Relaxed surfaces of InBiTe (Pnma)

Miller indices refer to the conventional cell with roughly a = 8.0 Å, b = 4.4 Å, c = 11.8 Å. A slab's termination, or an adsorbate's site, needn't be the most stable one. Unless it was free, the lattice is the bulk crystal's, which may come from another functional.

A (001) slab (4 Bi, 4 In and 4 Te atoms), relaxed in r2SCAN+rVV10:
12
Lattice="4.3695 0 0 0 7.953 0 0 0 24.1976" pbc="T T F"
Te 3.277 3.601 7.253
Bi 1.092 0.125 8.005
In 1.092 5.211 8.151
In 3.277 2.742 10.044
Bi 3.277 7.823 10.113
Te 1.092 4.357 10.971
Te 1.092 0.38 13.227
Bi 3.277 3.846 14.085
In 3.277 6.719 14.154
In 1.092 1.235 16.046
Bi 1.092 4.101 16.193
Te 3.277 7.578 16.944
